Relaxed structures from a DFT study of Ti(NH)Br adsorbed on N/Ti-terminated TiN(100)

They can include metastable forms and reference structures, such as a clean host or a free molecule. Learned potentials proposed many of the starting structures, and made any amorphous part.

A slab (BrHN49Ti49, net moment 0.4 μB), relaxed in rev-vdW-DF2 with the first 48 atoms held:
100
Lattice="10.7848 0 0 -4.148 9.9552 0 0 0 22.5" pbc="T T F"
N 0.01 0 6
Ti 2.084 0.415 6
N 4.158 0.83 6
Ti 6.232 1.244 6
N 8.306 1.659 6
Ti -0.405 2.074 6
N 1.669 2.489 6
Ti 3.743 2.904 6
N 5.817 3.318 6
Ti 7.891 3.733 6
N -0.82 4.148 6
Ti 1.254 4.563 6
N 3.328 4.978 6
Ti 5.402 5.392 6
N 7.476 5.807 6
Ti -1.234 6.222 6
N 0.84 6.637 6
Ti 2.914 7.052 6
N 4.988 7.466 6
Ti 7.062 7.881 6
N -1.649 8.296 6
Ti 0.425 8.711 6
N 2.499 9.126 6
Ti 4.573 9.54 6
Ti 0.01 0 8.115
N 2.084 0.415 8.115
Ti 4.158 0.83 8.115
N 6.232 1.244 8.115
Ti 8.306 1.659 8.115
N -0.405 2.074 8.115
Ti 1.669 2.489 8.115
N 3.743 2.904 8.115
Ti 5.817 3.318 8.115
N 7.891 3.733 8.115
Ti -0.82 4.148 8.115
N 1.254 4.563 8.115
Ti 3.328 4.978 8.115
N 5.402 5.392 8.115
Ti 7.476 5.807 8.115
N -1.234 6.222 8.115
Ti 0.84 6.637 8.115
N 2.914 7.052 8.115
Ti 4.988 7.466 8.115
N 7.062 7.881 8.115
Ti -1.649 8.296 8.115
N 0.425 8.711 8.115
Ti 2.499 9.126 8.115
N 4.573 9.54 8.115
N 0.011 0.002 10.238
Ti 2.082 0.433 10.224
N 4.159 0.825 10.243
Ti 6.228 1.249 10.21
N 8.306 1.659 10.24
Ti -0.391 2.088 10.228
Ti 3.721 2.917 10.228
N 5.814 3.316 10.24
Ti 7.898 3.734 10.22
Ti 5.391 5.387 10.218
N 7.478 5.81 10.24
Ti -1.206 6.212 10.218
Ti 2.892 7.035 10.217
N 4.986 7.467 10.238
Ti 7.069 7.883 10.209
N -1.648 8.296 10.24
Ti 0.43 8.675 10.229
N 2.499 9.126 10.24
Ti 4.574 9.543 10.212
N 1.669 2.497 10.254
N -0.818 4.149 10.251
Ti 1.252 4.576 10.335
N 3.325 4.978 10.251
N 0.839 6.635 10.267
Ti 4.176 0.823 12.23
Ti 8.3 1.642 12.232
Ti 5.825 3.305 12.233
Ti 7.46 5.82 12.227
Ti 4.999 7.489 12.225
Ti -1.668 8.301 12.229
Ti 2.514 9.13 12.23
Ti 6.634 9.95 12.232
Ti 1.689 2.397 12.32
Ti -0.912 4.128 12.289
Ti 3.419 4.999 12.288
N -1.271 6.229 12.33
N 2.945 7.076 12.33
N 2.087 0.391 12.364
N 6.234 1.244 12.377
N -0.421 2.058 12.363
N 3.762 2.896 12.362
N 7.88 3.73 12.39
N 1.254 4.561 12.412
N 5.411 5.398 12.388
N 7.061 7.881 12.376
N 0.423 8.73 12.394
N 4.573 9.54 12.381
Ti 0.821 6.717 12.456
Ti 1.237 4.644 14.318
N 0.883 6.426 14.501
H 0.734 7.221 15.128
Br 1.693 2.358 15.198

A slab (BrHN49Ti49, net moment 0.9 μB), relaxed in rev-vdW-DF2 with the first 48 atoms held:
100
Lattice="10.7848 0 0 -4.148 9.9552 0 0 0 22.5" pbc="T T F"
N 0.01 0 6
Ti 2.084 0.415 6
N 4.158 0.83 6
Ti 6.232 1.244 6
N 8.306 1.659 6
Ti -0.405 2.074 6
N 1.669 2.489 6
Ti 3.743 2.904 6
N 5.817 3.318 6
Ti 7.891 3.733 6
N -0.82 4.148 6
Ti 1.254 4.563 6
N 3.328 4.978 6
Ti 5.402 5.392 6
N 7.476 5.807 6
Ti -1.234 6.222 6
N 0.84 6.637 6
Ti 2.914 7.052 6
N 4.988 7.466 6
Ti 7.062 7.881 6
N -1.649 8.296 6
Ti 0.425 8.711 6
N 2.499 9.126 6
Ti 4.573 9.54 6
Ti 0.01 0 8.115
N 2.084 0.415 8.115
Ti 4.158 0.83 8.115
N 6.232 1.244 8.115
Ti 8.306 1.659 8.115
N -0.405 2.074 8.115
Ti 1.669 2.489 8.115
N 3.743 2.904 8.115
Ti 5.817 3.318 8.115
N 7.891 3.733 8.115
Ti -0.82 4.148 8.115
N 1.254 4.563 8.115
Ti 3.328 4.978 8.115
N 5.402 5.392 8.115
Ti 7.476 5.807 8.115
N -1.234 6.222 8.115
Ti 0.84 6.637 8.115
N 2.914 7.052 8.115
Ti 4.988 7.466 8.115
N 7.062 7.881 8.115
Ti -1.649 8.296 8.115
N 0.425 8.711 8.115
Ti 2.499 9.126 8.115
N 4.573 9.54 8.115
Ti 2.079 0.415 10.217
N 4.159 0.83 10.24
Ti 6.234 1.254 10.209
N 8.306 1.659 10.235
Ti -0.401 2.073 10.22
Ti 3.728 2.928 10.215
N 5.814 3.319 10.239
Ti 7.893 3.73 10.212
Ti 5.363 5.38 10.23
N 7.471 5.807 10.241
Ti -1.208 6.223 10.221
Ti 2.896 7.023 10.229
N 4.985 7.466 10.242
Ti 7.069 7.886 10.21
N -1.65 8.295 10.239
Ti 0.423 8.689 10.224
N 2.499 9.124 10.241
Ti 4.575 9.545 10.212
N -4.139 9.952 10.237
N 1.669 2.493 10.26
N -0.811 4.15 10.253
N 3.329 4.977 10.258
N 0.841 6.633 10.256
Ti 1.28 4.581 10.357
Ti 4.172 0.822 12.225
Ti 8.305 1.647 12.229
Ti 5.828 3.304 12.229
Ti 7.465 5.818 12.225
Ti 4.986 7.481 12.23
Ti -1.668 8.301 12.233
Ti 2.512 9.144 12.227
Ti 6.632 9.945 12.232
Ti 1.671 2.403 12.283
N 3.758 2.871 12.324
Ti -0.891 4.124 12.252
N -1.256 6.222 12.343
Ti 0.807 6.727 12.319
N 2.925 7.092 12.343
N 2.08 0.408 12.388
N 6.231 1.244 12.378
N -0.418 2.058 12.376
N 7.89 3.73 12.383
Ti 3.407 4.974 12.423
N 5.431 5.398 12.38
N 7.057 7.88 12.378
N 0.42 8.738 12.365
N 4.571 9.54 12.381
N 1.253 4.566 12.472
Ti 1.426 4.77 14.402
N 3.228 4.875 14.473
H 3.934 5.227 15.127
Br 0.236 6.71 15.323
